Relaxed structures: Fm-3m Ag(110) on Pnma PbBi2S4(100)

5 cells of Ag(110) on 1 of PbBi2S4(100), with [001] along [010]; the film is strained by +0.6% and +0.0% in the plane and +0.0% along its normal. The learned potential PET-MAD placed the film on the substrate, for up to three pairs of terminations. DFT then relaxed up to 6 Å on each side of the interface, with the rest of the substrate held and the rest of the film rigid, and the same atoms of each slab alone.

The interface (40 Ag, 16 Bi, 8 Pb and 32 S atoms), relaxed in r2SCAN+rVV10:
96
Lattice="4.0817 0 0 0 14.526 0 0 0 48" pbc="T T F"
S 3.057 9.945 6.995
S 1.007 2.711 7.393
Pb 3.105 4.822 7.462
Pb 1.017 11.632 7.768
S 1.011 6.89 8.383
Bi 3.077 1.615 9.09
Bi 3.063 8.67 9.25
S 3.061 13.265 9.54
S 3.063 4.171 10.106
S 1.014 10.339 10.256
S 1.015 1.335 10.973
Bi 1.02 5.76 11.085
Bi 1.015 13.184 11.389
S 3.061 7.442 12.19
S 3.061 11.62 13.054
Pb 3.061 2.213 13.22
Pb 1.02 9.476 13.168
S 1.02 4.357 13.334
S 1.02 0.179 14.198
Bi 3.061 5.847 14.931
Bi 3.061 12.946 15.341
S 3.061 8.591 15.505
S 3.061 3.098 15.927
S 1.02 11.428 16.337
S 1.02 5.936 16.759
Bi 1.02 1.58 16.924
Bi 1.02 8.679 17.333
S 3.061 14.347 18.066
S 3.061 10.169 18.93
Pb 1.02 12.313 19.044
Pb 3.061 5.05 19.096
S 1.02 2.906 19.21
S 1.02 7.084 20.074
Bi 3.061 1.416 20.807
Bi 3.061 8.843 21.217
S 3.061 13.199 21.381
S 3.061 4.165 21.803
S 1.02 10.361 22.213
S 1.02 1.327 22.635
Bi 1.02 5.683 22.8
Bi 1.02 13.11 23.209
S 3.061 7.442 23.943
S 3.05 11.643 24.762
Pb 0.95 9.419 24.896
Pb 3.085 2.381 25.019
S 1.073 4.467 25.171
S 1.109 0.328 26.199
Bi 2.981 5.963 26.902
S 2.924 8.676 27.098
Bi 3.125 12.858 27.126
S 3.153 3.224 27.748
S 1.11 11.589 28.462
Bi 1.125 1.645 28.631
S 1.061 6.047 28.85
Bi 0.833 8.868 29.035
S 3.249 14.376 29.465
Ag 2.571 4.004 30.869
Ag 2.646 6.857 30.928
Ag 2.506 12.481 30.948
Ag 2.703 9.695 31.107
Ag 2.539 1.229 31.326
Ag 0.555 5.417 32.361
Ag 0.59 8.261 32.443
Ag 0.518 14.096 32.447
Ag 0.535 2.609 32.47
Ag 0.559 11.185 32.458
Ag 2.591 3.98 33.846
Ag 2.603 6.832 33.863
Ag 2.593 9.756 33.928
Ag 2.579 12.645 33.859
Ag 2.56 1.04 34.012
Ag 0.533 2.519 35.342
Ag 0.552 5.397 35.318
Ag 0.552 8.289 35.32
Ag 0.534 14.084 35.341
Ag 0.542 11.204 35.353
Ag 2.581 1.034 36.791
Ag 2.581 3.939 36.791
Ag 2.581 6.844 36.791
Ag 2.581 9.75 36.791
Ag 2.581 12.655 36.791
Ag 0.539 2.489 38.211
Ag 0.539 5.394 38.211
Ag 0.539 8.3 38.211
Ag 0.539 11.205 38.211
Ag 0.539 14.11 38.211
Ag 2.578 1.034 39.711
Ag 2.578 3.939 39.711
Ag 2.578 6.845 39.711
Ag 2.578 9.75 39.711
Ag 2.578 12.655 39.711
Ag 0.535 2.486 41.027
Ag 0.535 5.391 41.027
Ag 0.535 8.297 41.027
Ag 0.535 11.202 41.027
Ag 0.535 14.107 41.027

The slab of Pnma PbBi2S4(100) alone (16 Bi, 8 Pb and 32 S atoms), relaxed in r2SCAN+rVV10:
56
Lattice="4.0817 0 0 0 14.526 0 0 0 35.84" pbc="T T F"
S 3.057 9.945 6.584
S 1.007 2.711 6.981
Pb 3.105 4.822 7.051
Pb 1.017 11.632 7.356
S 1.011 6.89 7.971
Bi 3.077 1.615 8.679
Bi 3.063 8.67 8.839
S 3.061 13.265 9.129
S 3.063 4.171 9.694
S 1.014 10.339 9.844
S 1.015 1.335 10.562
Bi 1.02 5.76 10.674
Bi 1.015 13.184 10.977
S 3.061 7.442 11.779
S 3.061 11.62 12.642
Pb 3.061 2.213 12.808
Pb 1.02 9.476 12.757
S 1.02 4.357 12.922
S 1.02 0.179 13.786
Bi 3.061 5.847 14.52
Bi 3.061 12.946 14.929
S 3.061 8.591 15.094
S 3.061 3.098 15.515
S 1.02 11.428 15.926
S 1.02 5.936 16.347
Bi 1.02 1.58 16.512
Bi 1.02 8.679 16.922
S 3.061 14.347 17.655
S 3.061 10.169 18.519
Pb 1.02 12.313 18.633
Pb 3.061 5.05 18.685
S 1.02 2.906 18.799
S 1.02 7.084 19.663
Bi 3.061 1.416 20.396
Bi 3.061 8.843 20.805
S 3.061 13.199 20.97
S 3.061 4.165 21.392
S 1.02 10.361 21.802
S 1.02 1.327 22.224
Bi 1.02 5.683 22.388
Bi 1.02 13.11 22.798
S 3.061 7.442 23.531
Pb 1.023 9.546 24.412
S 3.062 11.696 24.421
Pb 3.064 2.237 24.66
S 1.021 4.345 24.666
S 1.022 0.293 26.01
Bi 3.063 5.643 26.453
S 3.062 8.732 26.895
Bi 3.064 12.832 27.044
S 3.064 3.148 27.244
S 1.023 11.46 28.145
S 1.022 6.023 28.214
Bi 1.023 1.466 28.352
Bi 1.022 8.733 28.518
S 3.064 14.44 29.252

The strained slab of Fm-3m Ag(110) alone (40 Ag atoms), relaxed in r2SCAN+rVV10:
40
Lattice="4.0817 0 0 0 14.526 0 0 0 23.04" pbc="T T F"
Ag 2.599 1.017 6.56
Ag 2.6 3.925 6.56
Ag 2.6 6.827 6.56
Ag 2.6 9.733 6.56
Ag 2.6 12.639 6.559
Ag 0.561 2.471 7.875
Ag 0.561 5.376 7.881
Ag 0.561 8.281 7.876
Ag 0.561 11.186 7.876
Ag 0.561 14.091 7.878
Ag 2.604 1.019 9.38
Ag 2.603 3.922 9.381
Ag 2.603 6.829 9.38
Ag 2.604 9.733 9.38
Ag 2.603 12.639 9.378
Ag 0.564 2.47 10.796
Ag 0.563 5.376 10.797
Ag 0.563 8.281 10.795
Ag 0.563 11.187 10.796
Ag 0.563 14.091 10.796
Ag 2.605 1.018 12.245
Ag 2.605 3.923 12.245
Ag 2.605 6.828 12.245
Ag 2.605 9.733 12.245
Ag 2.605 12.639 12.245
Ag 0.563 2.473 13.665
Ag 0.563 5.378 13.665
Ag 0.563 8.283 13.665
Ag 0.563 11.188 13.665
Ag 0.563 14.094 13.665
Ag 2.602 1.018 15.165
Ag 2.602 3.923 15.165
Ag 2.602 6.828 15.165
Ag 2.602 9.733 15.165
Ag 2.602 12.639 15.165
Ag 0.56 2.47 16.481
Ag 0.56 5.375 16.481
Ag 0.56 8.28 16.481
Ag 0.56 11.185 16.481
Ag 0.56 14.091 16.481

The interface (40 Ag, 16 Bi, 8 Pb and 32 S atoms), relaxed in r2SCAN+rVV10:
96
Lattice="4.0817 0 0 0 14.526 0 0 0 48" pbc="T T F"
S 1.018 0.078 6.838
Bi 3.055 5.809 7.579
Bi 3.056 13.04 7.723
S 3.061 8.533 7.847
S 3.061 3.069 7.961
S 1.021 11.366 8.847
Bi 1.02 1.684 9.021
S 1.016 5.821 9.191
Bi 1.023 8.879 9.627
S 3.06 14.204 10.065
S 3.06 10.175 11.422
Pb 1.023 12.296 11.413
S 1.018 2.831 11.675
Pb 3.072 4.955 11.671
S 1.02 7.084 12.561
Bi 3.061 1.416 13.294
Bi 3.061 8.843 13.704
S 3.061 13.199 13.869
S 3.061 4.165 14.29
S 1.02 10.361 14.7
S 1.02 1.327 15.122
Bi 1.02 5.683 15.287
Bi 1.02 13.11 15.696
S 3.061 7.442 16.43
S 3.061 11.62 17.294
Pb 1.02 9.476 17.408
Pb 3.061 2.213 17.459
S 1.02 4.357 17.574
S 1.02 0.179 18.437
Bi 3.061 5.847 19.171
Bi 3.061 12.946 19.58
S 3.061 8.591 19.745
S 3.061 3.098 20.167
S 1.02 11.428 20.577
S 1.02 5.936 20.998
Bi 1.02 1.58 21.163
Bi 1.02 8.679 21.573
S 3.061 14.347 22.306
S 3.061 10.169 23.17
Pb 3.061 5.05 23.336
Pb 1.02 12.313 23.284
S 1.02 2.906 23.45
S 1.02 7.084 24.314
Bi 3.062 1.347 24.979
Bi 3.061 8.839 25.41
S 3.062 13.196 25.511
S 3.062 4.28 26.151
S 1.02 10.393 26.357
S 1.021 1.281 26.874
Bi 1.021 5.837 27.189
Bi 1.021 12.949 27.388
S 3.062 7.542 28.447
Pb 3.062 2.571 28.663
S 3.062 11.968 29.116
Pb 1.021 9.482 29.188
S 1.021 4.432 29.411
Ag 3.062 7.607 31.115
Ag 3.062 4.718 31.186
Ag 3.062 13.46 31.157
Ag 3.062 1.723 31.348
Ag 3.062 10.546 31.312
Ag 1.021 6.175 32.549
Ag 1.021 9.054 32.547
Ag 1.021 0.311 32.6
Ag 1.021 3.24 32.594
Ag 1.021 11.986 32.628
Ag 3.062 4.718 34.024
Ag 3.062 7.602 33.99
Ag 3.062 13.429 34.039
Ag 3.062 1.817 34.105
Ag 3.062 10.507 34.083
Ag 1.021 0.353 35.489
Ag 1.021 3.278 35.489
Ag 1.021 6.167 35.477
Ag 1.021 9.048 35.474
Ag 1.021 11.975 35.505
Ag 3.062 1.806 36.927
Ag 3.062 4.712 36.927
Ag 3.062 7.617 36.927
Ag 3.062 10.522 36.927
Ag 3.062 13.427 36.927
Ag 1.02 0.356 38.347
Ag 1.02 3.262 38.347
Ag 1.02 6.167 38.347
Ag 1.02 9.072 38.347
Ag 1.02 11.977 38.347
Ag 3.059 1.807 39.847
Ag 3.059 4.712 39.847
Ag 3.059 7.617 39.847
Ag 3.059 10.522 39.847
Ag 3.059 13.428 39.847
Ag 1.016 0.353 41.163
Ag 1.016 3.259 41.163
Ag 1.016 6.164 41.163
Ag 1.016 9.069 41.163
Ag 1.016 11.974 41.163

The slab of Pnma PbBi2S4(100) alone (16 Bi, 8 Pb and 32 S atoms), relaxed in r2SCAN+rVV10:
56
Lattice="4.0817 0 0 0 14.526 0 0 0 35.84" pbc="T T F"
S 1.018 0.078 6.583
Bi 3.055 5.809 7.324
Bi 3.056 13.04 7.468
S 3.061 8.533 7.592
S 3.061 3.069 7.707
S 1.021 11.366 8.592
Bi 1.02 1.684 8.766
S 1.016 5.821 8.936
Bi 1.023 8.879 9.372
S 3.06 14.204 9.81
S 3.06 10.175 11.167
Pb 1.023 12.296 11.158
S 1.018 2.831 11.42
Pb 3.072 4.955 11.416
S 1.02 7.084 12.306
Bi 3.061 1.416 13.04
Bi 3.061 8.843 13.449
S 3.061 13.199 13.614
S 3.061 4.165 14.035
S 1.02 10.361 14.446
S 1.02 1.327 14.867
Bi 1.02 5.683 15.032
Bi 1.02 13.11 15.441
S 3.061 7.442 16.175
S 3.061 11.62 17.038
Pb 3.061 2.213 17.204
Pb 1.02 9.476 17.153
S 1.02 4.357 17.319
S 1.02 0.179 18.182
Bi 3.061 5.847 18.916
Bi 3.061 12.946 19.325
S 3.061 8.591 19.49
S 3.061 3.098 19.912
S 1.02 11.428 20.322
S 1.02 5.936 20.744
Bi 1.02 1.58 20.908
Bi 1.02 8.679 21.318
S 3.061 14.347 22.051
S 3.061 10.169 22.915
Pb 1.02 12.313 23.029
Pb 3.061 5.05 23.081
S 1.02 2.906 23.195
S 1.02 7.084 24.059
Bi 3.068 1.394 24.853
Bi 3.063 8.778 25.173
S 3.068 13.185 25.29
S 3.067 4.172 25.971
S 1.022 10.358 26.138
S 1.022 1.271 26.689
Bi 1.011 5.869 26.986
Bi 0.99 12.916 27.139
S 3.072 7.614 27.854
Pb 3.059 2.907 28.485
Pb 0.976 9.724 28.807
S 3.072 11.766 28.858
S 1.018 4.582 29.238

The interface (40 Ag, 16 Bi, 8 Pb and 32 S atoms), relaxed in r2SCAN+rVV10:
96
Lattice="4.0817 0 0 0 14.526 0 0 0 50.4" pbc="T T F"
S 1.024 4.572 7.642
Pb 3.06 2.688 7.706
S 1.024 0.263 8.859
Bi 3.05 5.909 9.46
S 3.062 8.697 9.739
Bi 3.059 13.088 9.799
S 3.067 3.2 10.398
S 1.023 11.533 10.869
S 1.02 6.029 11.238
Bi 1.028 1.643 11.292
Bi 1.023 8.86 11.515
S 3.067 14.248 12.162
S 3.061 10.169 13.433
Pb 1.02 12.313 13.547
Pb 3.061 5.05 13.599
S 1.02 2.906 13.713
S 1.02 7.084 14.577
Bi 3.061 1.416 15.31
Bi 3.061 8.843 15.719
S 3.061 13.199 15.884
S 3.061 4.165 16.306
S 1.02 10.361 16.716
S 1.02 1.327 17.138
Bi 1.02 5.683 17.302
Bi 1.02 13.11 17.712
S 3.061 7.442 18.445
S 3.061 11.62 19.309
Pb 1.02 9.476 19.423
Pb 3.061 2.213 19.475
S 1.02 4.357 19.589
S 1.02 0.179 20.453
Bi 3.061 5.847 21.186
Bi 3.061 12.946 21.596
S 3.061 8.591 21.76
S 3.061 3.098 22.182
S 1.02 11.428 22.592
S 1.02 5.936 23.014
Bi 1.02 1.58 23.179
Bi 1.02 8.679 23.588
S 3.061 14.347 24.322
S 3.061 10.169 25.185
Pb 1.02 12.313 25.299
Pb 3.061 5.05 25.351
S 1.02 2.906 25.465
S 1.039 7.167 26.242
Bi 3.072 8.75 27.33
Bi 3.074 1.772 27.529
S 3.058 13.437 27.555
S 1.032 10.48 28.223
S 3.269 4.424 28.251
S 1.042 1.49 29.343
Bi 1.028 13.154 29.289
Bi 1.515 5.27 29.965
S 3.062 7.478 30.262
Pb 1.058 9.519 30.773
S 3.054 11.826 30.911
Ag 2.923 4.587 32.544
Ag 2.977 1.746 32.589
Ag 3.001 7.473 32.777
Ag 2.997 13.437 32.786
Ag 3.015 10.429 32.995
Ag 0.927 3.191 33.98
Ag 0.955 0.341 34.068
Ag 0.948 6.027 34.093
Ag 0.968 8.947 34.207
Ag 0.969 11.954 34.238
Ag 2.999 1.765 35.51
Ag 3.003 4.617 35.523
Ag 3.007 7.508 35.586
Ag 3.006 13.413 35.612
Ag 3.008 10.438 35.701
Ag 0.965 0.326 37.014
Ag 0.965 3.191 36.972
Ag 0.968 6.071 37.019
Ag 0.968 8.971 37.07
Ag 0.967 11.931 37.064
Ag 3.01 1.741 38.479
Ag 3.01 4.646 38.479
Ag 3.01 7.551 38.479
Ag 3.01 10.456 38.479
Ag 3.01 13.361 38.479
Ag 0.968 0.291 39.9
Ag 0.968 3.196 39.9
Ag 0.968 6.101 39.9
Ag 0.968 9.006 39.9
Ag 0.968 11.912 39.9
Ag 3.008 1.741 41.399
Ag 3.008 4.646 41.399
Ag 3.008 7.551 41.399
Ag 3.008 10.457 41.399
Ag 3.008 13.362 41.399
Ag 0.965 0.288 42.716
Ag 0.965 3.193 42.716
Ag 0.965 6.098 42.716
Ag 0.965 9.003 42.716
Ag 0.965 11.908 42.716

The slab of Pnma PbBi2S4(100) alone (16 Bi, 8 Pb and 32 S atoms), relaxed in r2SCAN+rVV10:
56
Lattice="4.0817 0 0 0 14.526 0 0 0 38.4" pbc="T T F"
S 1.024 4.572 7.39
Pb 3.06 2.688 7.454
S 1.024 0.263 8.606
Bi 3.05 5.909 9.208
S 3.062 8.697 9.487
Bi 3.059 13.088 9.546
S 3.067 3.2 10.145
S 1.023 11.533 10.617
Bi 1.028 1.643 11.04
S 1.02 6.029 10.986
Bi 1.023 8.86 11.263
S 3.067 14.248 11.909
S 3.061 10.169 13.18
Pb 3.061 5.05 13.346
Pb 1.02 12.313 13.295
S 1.02 2.906 13.461
S 1.02 7.084 14.324
Bi 3.061 1.416 15.058
Bi 3.061 8.843 15.467
S 3.061 13.199 15.632
S 3.061 4.165 16.054
S 1.02 10.361 16.464
S 1.02 1.327 16.886
Bi 1.02 5.683 17.05
Bi 1.02 13.11 17.46
S 3.061 7.442 18.193
S 3.061 11.62 19.057
Pb 3.061 2.213 19.223
Pb 1.02 9.476 19.171
S 1.02 4.357 19.337
S 1.02 0.179 20.201
Bi 3.061 5.847 20.934
Bi 3.061 12.946 21.343
S 3.061 8.591 21.508
S 3.061 3.098 21.93
S 1.02 11.428 22.34
S 1.02 5.936 22.762
Bi 1.02 1.58 22.926
Bi 1.02 8.679 23.336
S 3.061 14.347 24.069
S 3.061 10.169 24.933
Pb 1.02 12.313 25.047
Pb 3.061 5.05 25.099
S 1.02 2.906 25.213
S 1.021 7.006 26.462
Bi 3.063 1.594 27.115
Bi 3.062 8.92 27.348
S 3.063 13.282 27.394
S 3.063 4.288 27.778
S 1.022 10.472 28.241
Bi 1.022 5.85 28.834
S 1.022 1.425 28.89
Bi 1.022 13.165 29.179
S 3.063 7.542 29.793
Pb 1.023 9.953 30.929
S 3.064 11.84 30.992
